Relaxed structures: Fm-3m Pt(110) on Pm-3m FeCo(110)

1 cell of Pt(110) on 1 of FeCo(110), with [1-10] along [001]; the film is strained by +1.6% and +1.6% in the plane and −1.6% along its normal. The learned potential PET-MAD placed the film on the substrate, for up to three pairs of terminations. DFT then relaxed up to 6 Å on each side of the interface, with the rest of the substrate held and the rest of the film rigid, and the same atoms of each slab alone.

The strained slab of Fm-3m Pt(110) alone (Pt9), relaxed in r2SCAN+rVV10:
9
Lattice="2.8279 0 0 0 3.9993 0 0 0 24" pbc="T T F"
Pt 1.446 0.035 6.725
Pt 0.024 2.035 7.817
Pt 1.413 0.036 9.34
Pt 2.822 2.036 10.636
Pt 1.409 0.036 12.012
Pt 2.826 2.037 13.348
Pt 1.414 0.039 14.693
Pt 0.006 2.039 16.2
Pt 1.423 0.039 17.316
